Relaxed structures: P-4m2 Ga2AsP(100) [zincblende (110)] on P63/mmc CaIn2P2(10-10)

3 cells of Ga2AsP(100) on 1 of CaIn2P2(10-10), with [010] along [1-210]; the film is strained by +4.4% and +3.1% in the plane and −1.7% along its normal. The learned potential PET-MAD placed the film on the substrate, for up to three pairs of terminations. DFT then relaxed up to 6 Å on each side of the interface, with the rest of the substrate held and the rest of the film rigid, and the same atoms of each slab alone.

The interface (18 As, 14 Ca, 36 Ga, 28 In and 46 P atoms), relaxed in r2SCAN+rVV10:
142
Lattice="4.0356 0 0 0 17.422 0 0 0 61.44" pbc="T T F"
In 4.032 11.68 6.966
In 0 14.463 6.951
P 2.017 15.808 7.642
P 2.015 10.34 7.654
Ca 4.033 0.169 8.986
Ca 4.033 8.543 8.987
P 2.014 1.776 10.014
P 2.016 6.936 10.009
In 2.015 11.673 10.036
In 2.017 14.475 10.029
In 4.032 2.977 11.103
In 4.035 5.742 11.1
P 4.033 10.515 11.181
P 4.034 15.623 11.18
Ca 2.016 0.076 12.346
Ca 2.015 8.633 12.344
P 0 1.789 13.522
P 0 6.922 13.522
In 0 11.677 13.522
In 0 14.456 13.522
In 2.018 2.966 14.687
In 2.018 5.745 14.687
P 2.018 10.5 14.687
P 2.018 15.633 14.687
Ca 0 0 15.852
Ca 0 8.711 15.852
P 2.018 1.789 17.017
P 2.018 6.922 17.017
In 2.018 11.677 17.017
In 2.018 14.456 17.017
In 0 2.966 18.182
In 0 5.745 18.182
P 0 10.5 18.182
P 0 15.633 18.182
Ca 2.018 0 19.347
Ca 2.018 8.711 19.347
P 0 1.789 20.512
P 0 6.922 20.512
In 0 11.677 20.512
In 0 14.456 20.512
In 2.018 2.966 21.677
In 2.018 5.745 21.677
P 2.018 10.5 21.677
P 2.018 15.633 21.677
Ca 0 0 22.842
Ca 0 8.711 22.842
P 2.018 1.789 24.007
P 2.018 6.922 24.007
In 2.018 11.677 24.007
In 2.018 14.456 24.007
In 0 2.966 25.172
In 0 5.745 25.172
P 0 10.5 25.172
P 0 15.633 25.172
Ca 2.018 17.245 26.348
Ca 2.018 8.926 26.439
P 0.001 1.618 27.449
In 0.001 11.78 27.546
P 0.001 7.039 27.567
In 0 14.543 27.644
In 2.019 5.402 27.852
In 2.018 2.695 28.523
P 2.019 10.654 28.699
P 2.018 15.701 28.776
Ca 0 17.175 30.013
In 0.002 6.231 30.185
Ca 0.001 9.661 30.357
P 2.02 2.13 31.105
P 2.019 7.577 31.099
In 0.002 3.701 31.346
P 0.003 16.819 32.991
P 0.001 10.923 33.065
Ga 2.02 0.695 33.17
Ga 2.02 6.487 33.186
P 0.003 5.176 33.43
Ga 2.019 12.087 33.511
Ga 0.002 15.459 34.932
As 2.021 8.099 35.045
As 2.02 13.981 34.992
As 2.021 2.279 35.068
Ga 0.003 9.542 35.058
Ga 0.003 3.699 35.223
Ga 2.021 0.731 36.974
P 0.003 5.207 37.049
Ga 2.021 6.571 36.985
P 0.003 11.005 36.967
Ga 2.021 12.391 36.96
P 0.003 16.777 36.959
As 2.02 2.29 38.904
Ga 0.003 3.755 38.903
As 2.02 8.097 38.904
Ga 0.003 9.563 38.903
As 2.02 13.904 38.904
Ga 0.003 15.37 38.903
Ga 2.023 0.767 40.827
P 0.004 5.193 40.824
Ga 2.023 6.574 40.827
P 0.004 11 40.824
Ga 2.023 12.382 40.827
P 0.004 16.807 40.824
As 2.02 2.29 42.748
Ga 0.003 3.755 42.747
As 2.02 8.097 42.748
Ga 0.003 9.563 42.747
As 2.02 13.904 42.748
Ga 0.003 15.37 42.747
Ga 2.023 0.767 44.671
P 0.004 5.193 44.669
Ga 2.023 6.574 44.671
P 0.004 11 44.669
Ga 2.023 12.382 44.671
P 0.004 16.807 44.669
As 2.02 2.29 46.593
Ga 0.003 3.755 46.591
As 2.02 8.097 46.593
Ga 0.003 9.563 46.591
As 2.02 13.904 46.593
Ga 0.003 15.37 46.591
Ga 2.023 0.767 48.515
P 0.004 5.193 48.513
Ga 2.023 6.574 48.515
P 0.004 11 48.513
Ga 2.023 12.382 48.515
P 0.004 16.807 48.513
Ga 0.006 3.746 50.415
Ga 0.006 9.553 50.415
Ga 0.006 15.361 50.415
As 2.022 2.262 50.46
As 2.022 8.069 50.46
As 2.022 13.876 50.46
P 0.003 5.202 52.343
P 0.003 11.01 52.343
P 0.003 16.817 52.343
Ga 2.023 0.766 52.454
Ga 2.023 6.573 52.454
Ga 2.023 12.38 52.454
Ga 4.032 3.345 53.795
Ga 4.032 9.153 53.795
Ga 4.032 14.96 53.795
As 2.014 2.162 54.5
As 2.014 7.969 54.5
As 2.014 13.777 54.5

The strained slab of P-4m2 Ga2AsP(100) [zincblende (110)] alone (18 As, 36 Ga and 18 P atoms), relaxed in r2SCAN+rVV10:
72
Lattice="4.0356 0 0 0 17.422 0 0 0 34.56" pbc="T T F"
P 0.004 5.042 6.556
P 0.004 10.85 6.555
P 0.004 16.656 6.555
Ga 2.022 0.352 7.084
Ga 2.022 6.159 7.085
Ga 2.022 11.967 7.084
As 2.023 2.282 8.548
Ga 0.006 3.736 8.538
As 2.023 8.09 8.548
Ga 0.006 9.544 8.537
As 2.023 13.897 8.547
Ga 0.006 15.351 8.537
Ga 2.023 0.718 10.495
P 0.005 5.143 10.497
Ga 2.023 6.525 10.495
P 0.005 10.95 10.497
Ga 2.023 12.333 10.494
P 0.005 16.758 10.497
As 2.022 2.255 12.416
Ga 0.005 3.72 12.414
As 2.022 8.062 12.416
Ga 0.005 9.527 12.414
As 2.022 13.869 12.416
Ga 0.005 15.335 12.414
Ga 2.025 0.732 14.338
P 0.006 5.157 14.336
Ga 2.025 6.539 14.338
P 0.006 10.965 14.336
Ga 2.025 12.347 14.338
P 0.006 16.772 14.336
As 2.022 2.255 16.26
Ga 0.005 3.72 16.258
As 2.022 8.062 16.26
Ga 0.005 9.527 16.258
As 2.022 13.869 16.26
Ga 0.005 15.335 16.258
Ga 2.025 0.732 18.183
P 0.006 5.157 18.18
Ga 2.025 6.539 18.183
P 0.006 10.965 18.18
Ga 2.025 12.347 18.183
P 0.006 16.772 18.18
As 2.022 2.255 20.104
Ga 0.005 3.72 20.102
As 2.022 8.062 20.104
Ga 0.005 9.527 20.102
As 2.022 13.869 20.104
Ga 0.005 15.335 20.102
Ga 2.025 0.732 22.027
P 0.006 5.157 22.024
Ga 2.025 6.539 22.027
P 0.006 10.965 22.024
Ga 2.025 12.347 22.027
P 0.006 16.772 22.024
Ga 0.008 3.711 23.927
Ga 0.008 9.518 23.927
Ga 0.008 15.325 23.927
As 2.024 2.226 23.972
As 2.024 8.034 23.972
As 2.024 13.841 23.972
P 0.004 5.167 25.855
P 0.004 10.974 25.855
P 0.004 16.782 25.855
Ga 2.025 0.73 25.966
Ga 2.025 6.538 25.966
Ga 2.025 12.345 25.966
Ga 4.034 3.31 27.307
Ga 4.034 9.117 27.307
Ga 4.034 14.925 27.307
As 2.016 2.127 28.012
As 2.016 7.934 28.012
As 2.016 13.742 28.012

The interface (18 As, 14 Ca, 36 Ga, 28 In and 46 P atoms), relaxed in r2SCAN+rVV10:
142
Lattice="4.0356 0 0 0 17.422 0 0 0 64" pbc="T T F"
In 4.032 11.68 7.606
In 0 14.463 7.591
P 2.015 10.34 8.294
P 2.017 15.808 8.283
Ca 4.033 0.169 9.627
Ca 4.033 8.543 9.627
P 2.016 6.936 10.65
P 2.014 1.776 10.655
In 2.015 11.673 10.676
In 2.017 14.475 10.669
In 4.032 2.977 11.744
In 4.035 5.742 11.741
P 4.033 10.515 11.821
P 4.034 15.623 11.82
Ca 2.016 0.076 12.987
Ca 2.015 8.633 12.984
P 0 1.789 14.162
P 0 6.922 14.162
In 0 11.677 14.162
In 0 14.456 14.162
In 2.018 2.966 15.327
In 2.018 5.745 15.327
P 2.018 10.5 15.327
P 2.018 15.633 15.327
Ca 0 0 16.492
Ca 0 8.711 16.492
P 2.018 1.789 17.657
P 2.018 6.922 17.657
In 2.018 11.677 17.657
In 2.018 14.456 17.657
In 0 2.966 18.822
In 0 5.745 18.822
P 0 10.5 18.822
P 0 15.633 18.822
Ca 2.018 0 19.987
Ca 2.018 8.711 19.987
P 0 1.789 21.152
P 0 6.922 21.152
In 0 11.677 21.152
In 0 14.456 21.152
In 2.018 2.966 22.317
In 2.018 5.745 22.317
P 2.018 10.5 22.317
P 2.018 15.633 22.317
Ca 0 0 23.482
Ca 0 8.711 23.482
P 2.018 1.789 24.647
P 2.018 6.922 24.647
In 2.018 11.677 24.647
In 2.018 14.456 24.647
In 0 2.966 25.812
In 0 5.745 25.812
P 0 10.5 25.812
P 0 15.633 25.812
Ca 2.019 8.777 27.001
Ca 2.019 17.351 26.998
P 0.002 1.795 28.132
P 0.004 6.915 28.14
In 0.001 14.469 28.243
In 0.003 11.647 28.251
In 2.021 2.966 29.267
In 2.022 5.757 29.294
P 2.019 15.641 29.35
P 2.021 10.474 29.356
Ca 0.004 8.806 30.376
Ca 0.002 17.309 30.363
P 2.021 1.717 31.586
P 2.026 6.973 31.636
In 0.003 2.938 32.538
In 0.008 5.772 32.643
As 0.035 12.955 34.885
As 0.033 1.45 35.041
As 0.028 7.186 35.055
Ga 2.047 8.395 35.648
Ga 2.053 14.099 35.639
Ga 2.051 2.613 35.737
Ga 0.035 11.608 36.958
Ga 0.036 17.328 37.023
Ga 0.033 5.776 37.092
P 2.052 10.213 37.099
P 2.054 15.97 37.079
P 2.051 4.436 37.168
As 0.036 1.45 38.977
As 0.036 7.304 39.015
Ga 2.054 8.768 39.033
As 0.036 13.066 38.979
Ga 2.054 14.544 39.037
Ga 2.054 2.925 39.052
P 2.054 4.385 40.94
Ga 0.038 5.767 40.943
P 2.054 10.192 40.94
Ga 0.038 11.574 40.943
P 2.054 15.999 40.94
Ga 0.038 17.381 40.943
As 0.035 1.482 42.864
Ga 2.054 2.947 42.862
As 0.035 7.289 42.864
Ga 2.054 8.755 42.862
As 0.035 13.097 42.864
Ga 2.054 14.562 42.862
P 2.054 4.385 44.784
Ga 0.038 5.767 44.787
P 2.054 10.192 44.784
Ga 0.038 11.574 44.787
P 2.054 15.999 44.784
Ga 0.038 17.381 44.787
As 0.035 1.482 46.708
Ga 2.054 2.947 46.707
As 0.035 7.289 46.708
Ga 2.054 8.755 46.707
As 0.035 13.097 46.708
Ga 2.054 14.562 46.707
P 2.054 4.385 48.629
Ga 0.038 5.767 48.631
P 2.054 10.192 48.629
Ga 0.038 11.574 48.631
P 2.054 15.999 48.629
Ga 0.038 17.381 48.631
As 0.035 1.482 50.553
Ga 2.054 2.947 50.551
As 0.035 7.289 50.553
Ga 2.054 8.755 50.551
As 0.035 13.097 50.553
Ga 2.054 14.562 50.551
P 2.054 4.367 52.468
Ga 0.038 5.755 52.469
P 2.054 10.175 52.468
Ga 0.038 11.562 52.469
P 2.054 15.982 52.468
Ga 0.038 17.37 52.469
As 0.034 1.5 54.414
Ga 2.054 2.955 54.429
As 0.034 7.308 54.414
Ga 2.054 8.762 54.429
As 0.034 13.115 54.414
Ga 2.054 14.57 54.429
Ga 0.029 5.392 55.895
Ga 0.029 11.199 55.895
Ga 0.029 17.006 55.895
P 2.046 4.261 56.417
P 2.046 10.068 56.417
P 2.046 15.876 56.417

The strained slab of P-4m2 Ga2AsP(100) [zincblende (110)] alone (18 As, 36 Ga and 18 P atoms), relaxed in r2SCAN+rVV10:
72
Lattice="4.0356 0 0 0 17.422 0 0 0 34.56" pbc="T T F"
As 0.034 1.325 6.549
As 0.038 7.133 6.549
As 0.036 12.94 6.55
Ga 2.052 2.509 7.253
Ga 2.056 8.316 7.254
Ga 2.054 14.125 7.253
Ga 0.047 5.737 8.595
Ga 0.046 11.544 8.596
Ga 0.045 17.352 8.595
P 2.062 4.366 8.705
P 2.062 10.173 8.705
P 2.061 15.982 8.705
As 0.045 1.425 10.591
Ga 2.064 2.909 10.633
As 0.045 7.232 10.59
Ga 2.064 8.716 10.633
As 0.045 13.04 10.591
Ga 2.065 14.524 10.632
P 2.062 4.356 12.534
Ga 0.046 5.738 12.536
P 2.062 10.163 12.534
Ga 0.046 11.545 12.536
P 2.062 15.971 12.534
Ga 0.046 17.352 12.536
As 0.043 1.453 14.458
Ga 2.062 2.919 14.456
As 0.043 7.26 14.458
Ga 2.062 8.726 14.456
As 0.043 13.068 14.458
Ga 2.062 14.533 14.456
P 2.062 4.356 16.378
Ga 0.046 5.738 16.381
P 2.062 10.163 16.378
Ga 0.046 11.545 16.381
P 2.062 15.971 16.378
Ga 0.046 17.352 16.381
As 0.043 1.453 18.302
Ga 2.062 2.919 18.3
As 0.043 7.26 18.302
Ga 2.062 8.726 18.3
As 0.043 13.068 18.302
Ga 2.062 14.533 18.3
P 2.062 4.356 20.222
Ga 0.046 5.738 20.225
P 2.062 10.163 20.222
Ga 0.046 11.545 20.225
P 2.062 15.971 20.222
Ga 0.046 17.352 20.225
As 0.043 1.453 22.146
Ga 2.062 2.919 22.145
As 0.043 7.26 22.146
Ga 2.062 8.726 22.145
As 0.043 13.068 22.146
Ga 2.062 14.533 22.145
P 2.062 4.338 24.062
Ga 0.046 5.726 24.063
P 2.062 10.146 24.062
Ga 0.046 11.534 24.063
P 2.062 15.953 24.062
Ga 0.046 17.341 24.063
As 0.043 1.471 26.008
Ga 2.062 2.926 26.023
As 0.043 7.279 26.008
Ga 2.062 8.734 26.023
As 0.043 13.086 26.008
Ga 2.062 14.541 26.023
Ga 0.038 5.363 27.489
Ga 0.038 11.17 27.489
Ga 0.038 16.977 27.489
P 2.055 4.232 28.011
P 2.055 10.04 28.011
P 2.055 15.847 28.011
